Relaxed surfaces of LiMn7V8K16H48 (P-3m1)

Miller indices refer to the conventional cell with roughly a = 5.6 Å, c = 37.1 Å. A slab's termination, or an adsorbate's site, needn't be the most stable one. Unless it was free, the lattice is the bulk crystal's, which may come from another functional.

A (0001) slab (48 H, 16 K, 1 Li, 7 Mn and 8 V atoms, net moment 13.9 μB), relaxed in r2SCAN+rVV10 with the first 60 atoms held:
80
Lattice="5.6419 0 0 -2.8209 4.886 0 0 0 51.4642" pbc="T T F"
Mn 0 3.257 12.382
H -1.399 2.449 13.473
H 1.399 2.449 13.473
H 0 4.873 13.473
K 0 0 13.682
V 2.821 1.629 14.476
H 1.604 0.926 15.736
H 4.038 0.926 15.736
H 2.821 3.034 15.736
K 0 3.257 15.919
V 2.821 1.629 16.942
K 0 0 18.188
H 2.821 0.22 18.181
H 1.601 2.333 18.181
H 4.041 2.333 18.181
V 2.821 1.629 19.419
K 0 3.257 20.454
H 1.603 0.925 20.627
H 4.039 0.925 20.627
H 2.821 3.035 20.627
V 2.821 1.629 21.881
K 0 0 22.74
H -1.405 2.446 22.892
H 1.405 2.446 22.892
H 0 4.88 22.892
Mn 0 3.257 23.986
H 0 1.628 25.111
K 2.821 1.629 25.149
H -1.411 4.072 25.111
H 1.411 4.072 25.111
Mn 0 0 26.242
K 0 3.257 27.335
H 1.41 0.814 27.373
H 4.232 0.814 27.373
H 2.821 3.258 27.373
Mn 2.821 1.629 28.498
H 2.821 0.006 29.592
H 1.416 2.44 29.592
H 4.226 2.44 29.592
K 0 0 29.744
V 0 3.257 30.603
H 0 1.851 31.857
H -1.218 3.961 31.857
H 1.218 3.961 31.857
K 2.821 1.629 32.03
V 0 3.257 33.065
K 0 0 34.296
H -1.22 2.553 34.303
H 1.22 2.553 34.303
H 0 4.666 34.303
V 0 3.257 35.541
K 2.821 1.629 36.564
H 0 1.852 36.747
H -1.217 3.96 36.747
H 1.217 3.96 36.747
V 0 3.257 38.007
K 0 0 38.802
H 2.821 0.013 39.011
H 1.422 2.437 39.011
H 4.22 2.437 39.011
Li 0 0 7.837
H 1.22 0.704 8.956
H 4.422 0.704 8.956
K 0 3.257 8.994
H 2.821 3.477 8.956
Mn 0 0 10.245
K 2.821 1.629 11.028
H 0 1.643 11.286
H -1.398 4.064 11.286
H 1.398 4.064 11.286
Mn 2.821 1.629 40.093
H 1.374 0.793 41.196
H 4.268 0.793 41.196
H 2.821 3.3 41.196
K 0 3.257 41.36
Mn 0 0 42.244
H 0 1.4 43.21
H -1.609 4.186 43.21
H 1.609 4.186 43.21
K 2.821 1.629 43.609

A (0001) slab (48 H, 16 K, 1 Li, 7 Mn and 8 V atoms, net moment 11.4 μB), relaxed in r2SCAN+rVV10 with the first 60 atoms held:
80
Lattice="5.6419 0 0 -2.8209 4.886 0 0 0 51.4144" pbc="T T F"
K 0 3.257 12.332
H 1.216 0.702 12.651
H 4.426 0.702 12.651
H 2.821 3.481 12.651
Mn 0 0 13.808
K 2.821 1.629 14.629
H 0 1.621 14.844
H -1.417 4.075 14.844
H 1.417 4.075 14.844
Mn 0 3.257 15.914
H -1.399 2.449 17.005
H 1.399 2.449 17.005
H 0 4.873 17.005
K 0 0 17.214
V 2.821 1.629 18.009
H 1.604 0.926 19.269
H 4.038 0.926 19.269
H 2.821 3.034 19.269
K 0 3.257 19.452
V 2.821 1.629 20.475
K 0 0 21.72
H 2.821 0.22 21.713
H 1.601 2.333 21.713
H 4.041 2.333 21.713
V 2.821 1.629 22.951
K 0 3.257 23.986
H 1.603 0.925 24.159
H 4.039 0.925 24.159
H 2.821 3.035 24.159
V 2.821 1.629 25.413
K 0 0 26.272
H -1.405 2.446 26.424
H 1.405 2.446 26.424
H 0 4.88 26.424
Mn 0 3.257 27.518
H 0 1.628 28.643
H -1.411 4.072 28.643
H 1.411 4.072 28.643
K 2.821 1.629 28.681
Mn 0 0 29.774
H 1.41 0.814 30.905
H 4.232 0.814 30.905
K 0 3.257 30.867
H 2.821 3.258 30.905
Mn 2.821 1.629 32.03
H 2.821 0.006 33.124
H 1.416 2.44 33.124
H 4.226 2.44 33.124
K 0 0 33.276
V 0 3.257 34.135
H 0 1.851 35.389
H -1.218 3.961 35.389
H 1.218 3.961 35.389
K 2.821 1.629 35.562
V 0 3.257 36.597
K 0 0 37.828
H -1.22 2.553 37.835
H 1.22 2.553 37.835
H 0 4.666 37.835
V 0 3.257 39.074
K 0 3.257 7.744
H 1.187 0.686 7.978
H 4.454 0.686 7.978
H 2.821 3.515 7.978
Mn 0 0 8.862
H 0 1.323 9.887
H -1.676 4.225 9.887
H 1.676 4.225 9.887
K 2.821 1.629 10.155
Li 0 0 11.367
K 2.821 1.629 39.806
H 0 1.864 40.302
H -1.206 3.954 40.302
H 1.206 3.954 40.302
V 0 3.257 41.577
K 0 0 42.402
H -1.316 2.498 42.725
H 1.316 2.498 42.725
H 0 4.777 42.725
Mn 2.821 1.629 42.793

A (0001) slab (96 H, 32 K, 2 Li, 14 Mn and 16 V atoms, net moment 28 μB), relaxed in r2SCAN+rVV10:
160
Lattice="5.6419 0 0 0 9.772 0 0 0 52.4839" pbc="T T F"
Li 0 0.012 7.816
H 1.227 0.709 8.935
H 4.415 0.709 8.935
K 0 3.377 8.936
K 2.821 8.019 8.942
H 0 8.354 8.927
H 2.821 3.526 9.306
H 1.596 5.588 9.294
H 4.046 5.588 9.294
Mn 0 9.769 10.214
Mn 2.821 4.898 10.274
K 2.821 1.587 11.033
K 0 6.531 11.132
H 0 1.636 11.281
H 1.43 4.102 11.312
H 4.212 4.102 11.312
H 2.821 6.413 11.31
H 1.425 8.896 11.281
H 4.216 8.896 11.281
Mn 0 3.256 12.392
Mn 2.821 8.138 12.4
H 1.399 2.451 13.457
H 4.243 2.451 13.457
H 0 4.875 13.507
H 1.427 7.324 13.492
H 4.215 7.324 13.492
H 2.821 9.761 13.457
K 0 9.762 13.645
K 2.821 4.882 13.702
V 2.821 1.627 14.46
V 0 6.513 14.499
H 1.606 0.926 15.719
H 4.036 0.926 15.719
H 2.821 3.029 15.721
H 1.219 5.812 15.758
H 4.422 5.812 15.758
H 0 7.925 15.755
K 0 3.259 15.923
K 2.821 8.141 15.927
V 2.821 1.627 16.93
V 0 6.517 16.959
H 2.821 0.221 18.171
H 1.602 2.332 18.17
H 4.039 2.332 18.17
K 2.821 4.888 18.194
H 0 5.106 18.195
H 1.221 7.221 18.196
H 4.421 7.221 18.196
K 0 9.771 18.185
V 2.821 1.628 19.41
V 0 6.515 19.431
K 0 3.258 20.454
K 2.821 8.143 20.457
H 1.603 0.926 20.62
H 4.038 0.926 20.62
H 2.821 3.035 20.619
H 1.219 5.811 20.637
H 4.423 5.811 20.637
H 0 7.922 20.637
V 2.821 1.629 21.875
V 0 6.515 21.889
K 0 0.001 22.739
K 2.821 4.885 22.742
H 1.406 2.446 22.888
H 4.236 2.446 22.888
H 0 4.879 22.897
H 1.416 7.332 22.897
H 4.226 7.332 22.897
H 2.821 9.767 22.889
Mn 0 3.257 23.987
Mn 2.821 8.144 23.987
H 0 1.628 25.11
K 2.821 1.629 25.147
H 1.412 4.071 25.112
H 4.23 4.071 25.112
H 2.821 6.514 25.113
H 1.41 8.96 25.111
H 4.232 8.96 25.111
K 0 6.514 25.151
Mn 0 0.001 26.241
Mn 2.821 4.885 26.242
K 0 3.257 27.337
K 2.821 8.144 27.333
H 1.409 0.815 27.372
H 4.232 0.815 27.372
H 2.821 3.258 27.374
H 1.411 5.698 27.373
H 4.231 5.698 27.373
H 0 8.144 27.371
Mn 2.821 1.629 28.497
Mn 0 6.514 28.496
H 2.821 0.007 29.587
H 1.415 2.44 29.595
H 4.227 2.44 29.595
H 0 4.891 29.595
H 1.405 7.326 29.587
H 4.237 7.326 29.587
K 0 0.001 29.742
K 2.821 4.885 29.745
V 0 3.257 30.609
V 2.821 8.143 30.595
H 2.821 6.736 31.847
H 1.602 8.847 31.847
H 4.04 8.847 31.847
H 0 1.851 31.865
H 1.218 3.96 31.864
H 4.424 3.96 31.864
K 2.821 1.628 32.03
K 0 6.515 32.027
V 0 3.258 33.074
V 2.821 8.143 33.053
H 1.219 2.554 34.313
H 4.423 2.554 34.313
H 0 4.665 34.313
K 2.821 4.887 34.299
H 1.6 7.437 34.287
H 4.042 7.437 34.287
H 2.821 9.552 34.288
K 0 9.77 34.29
V 2.821 8.141 35.525
V 0 3.259 35.554
K 2.821 1.627 36.561
K 0 6.517 36.557
H 2.821 6.733 36.729
H 1.602 8.846 36.726
H 4.04 8.846 36.726
H 0 1.857 36.763
H 1.215 3.96 36.765
H 4.427 3.96 36.765
V 0 3.259 38.024
V 2.821 8.145 37.985
K 0 0.004 38.782
K 2.821 4.896 38.839
H 2.821 0.011 38.977
H 1.422 2.435 39.027
H 4.22 2.435 39.027
H 0 4.897 39.027
H 1.394 7.334 38.991
H 4.248 7.334 38.991
Mn 2.821 1.63 40.092
Mn 0 6.52 40.084
H 1.391 0.784 41.172
H 4.251 0.784 41.172
H 2.821 3.25 41.203
H 1.396 5.762 41.203
H 4.246 5.762 41.203
H 0 8.245 41.174
K 2.821 8.127 41.352
K 0 3.299 41.451
Mn 0 9.76 42.21
Mn 2.821 4.889 42.269
H 0 1.36 43.178
H 1.225 9.07 43.19
H 4.417 9.07 43.19
K 2.821 1.509 43.548
H 1.594 4.177 43.549
H 4.048 4.177 43.549
K 0 6.639 43.542
H 2.821 6.304 43.557
Li 2.821 4.874 44.668
